Relaxed structures: Pt(111) on CdF2(111) (fluorite structure)

The metal film is strained to fit the substrate, and the learned potential PET-MAD placed it. DFT then relaxed the substrate's upper half and the film's two nearest planes, with the rest of the film rigid.

The substrate's slab alone (21 Cd and 42 F atoms), relaxed in r2SCAN+rVV10:
63
Lattice="-1.8966 9.8551 0 -7.5864 -6.57 0 0 0 28.06" pbc="T T F"
F -7.589 -4.382 5.5
F -5.692 -1.097 5.5
F -1.899 -1.097 5.5
F -7.589 2.188 5.5
F -3.796 2.188 5.5
F -5.692 5.473 5.5
F -1.899 5.473 5.5
Cd -7.589 -2.193 6.283
Cd -3.795 -2.193 6.283
Cd -5.692 1.092 6.283
Cd -1.899 1.092 6.283
Cd -7.589 4.377 6.283
Cd -3.796 4.377 6.283
Cd -1.899 7.662 6.283
F -5.692 -3.287 7.06
F -7.588 -0.002 7.06
F -3.795 -0.002 7.06
F -0.002 -0.002 7.06
F -5.692 3.283 7.06
F -1.899 3.283 7.06
F -3.795 6.567 7.06
F -7.587 -2.191 8.609
F -3.794 -2.191 8.609
F -5.691 1.094 8.609
F -1.897 1.094 8.609
F -7.587 4.379 8.609
F -3.794 4.379 8.609
F -1.897 7.664 8.609
Cd -5.69 -3.285 9.387
Cd -7.586 0 9.387
Cd -3.793 0 9.387
Cd 0 0 9.387
Cd -5.69 3.285 9.387
Cd -1.897 3.285 9.387
Cd -3.793 6.57 9.387
F -7.587 -4.381 10.165
F -5.691 -1.096 10.165
F -1.897 -1.096 10.165
F -7.587 2.189 10.165
F -3.794 2.189 10.165
F -5.691 5.474 10.165
F -1.897 5.474 10.165
F -5.692 -3.287 11.714
F -7.589 -0.002 11.714
F -3.796 -0.002 11.714
F -0.002 -0.002 11.714
F -5.692 3.283 11.714
F -1.899 3.283 11.714
F -3.796 6.568 11.714
Cd -7.59 -4.383 12.49
Cd -5.693 -1.098 12.49
Cd -1.9 -1.098 12.49
Cd -7.59 2.187 12.49
Cd -3.796 2.187 12.49
Cd -5.693 5.472 12.49
Cd -1.9 5.472 12.49
F -7.59 -2.192 13.274
F -3.797 -2.192 13.274
F -5.693 1.093 13.274
F -1.9 1.093 13.274
F -7.59 4.378 13.274
F -3.797 4.378 13.274
F -1.9 7.662 13.274

The strained film alone (52 Pt atoms), relaxed in r2SCAN+rVV10:
52
Lattice="-1.8966 9.8551 0 -7.5864 -6.57 0 0 0 28.06" pbc="T T F"
Pt -7.583 -4.21 15.55
Pt -3.207 -2.189 15.55
Pt -5.979 -1.936 15.55
Pt -1.602 0.085 15.55
Pt -4.374 0.338 15.55
Pt -7.146 0.591 15.55
Pt -2.769 2.612 15.55
Pt -5.541 2.865 15.55
Pt -8.313 3.118 15.55
Pt -1.164 4.887 15.55
Pt -3.936 5.139 15.55
Pt -6.708 5.392 15.55
Pt -2.331 7.413 15.55
Pt -6.269 -5.134 17.819
Pt -4.664 -2.86 17.819
Pt -7.436 -2.607 17.819
Pt -3.059 -0.586 17.819
Pt -5.831 -0.333 17.819
Pt -8.603 -0.08 17.819
Pt -1.454 1.688 17.819
Pt -4.226 1.941 17.819
Pt -6.998 2.194 17.819
Pt -2.621 4.215 17.819
Pt -5.393 4.468 17.819
Pt -3.789 6.742 17.819
Pt -2.184 9.016 17.819
Pt -7.725 -5.806 20.054
Pt -6.12 -3.532 20.054
Pt -1.744 -1.51 20.054
Pt -4.516 -1.257 20.054
Pt -7.287 -1.005 20.054
Pt -2.911 1.017 20.054
Pt -5.683 1.27 20.054
Pt -8.455 1.522 20.054
Pt -1.306 3.291 20.054
Pt -4.078 3.544 20.054
Pt -6.85 3.797 20.054
Pt -2.473 5.818 20.054
Pt -5.245 6.071 20.054
Pt -7.579 -4.205 22.32
Pt -3.202 -2.184 22.32
Pt -5.974 -1.931 22.32
Pt -1.598 0.09 22.32
Pt -4.37 0.343 22.32
Pt -7.142 0.596 22.32
Pt -2.765 2.617 22.32
Pt -5.537 2.87 22.32
Pt -8.309 3.123 22.32
Pt -1.16 4.892 22.32
Pt -3.932 5.144 22.32
Pt -6.704 5.397 22.32
Pt -2.327 7.419 22.32
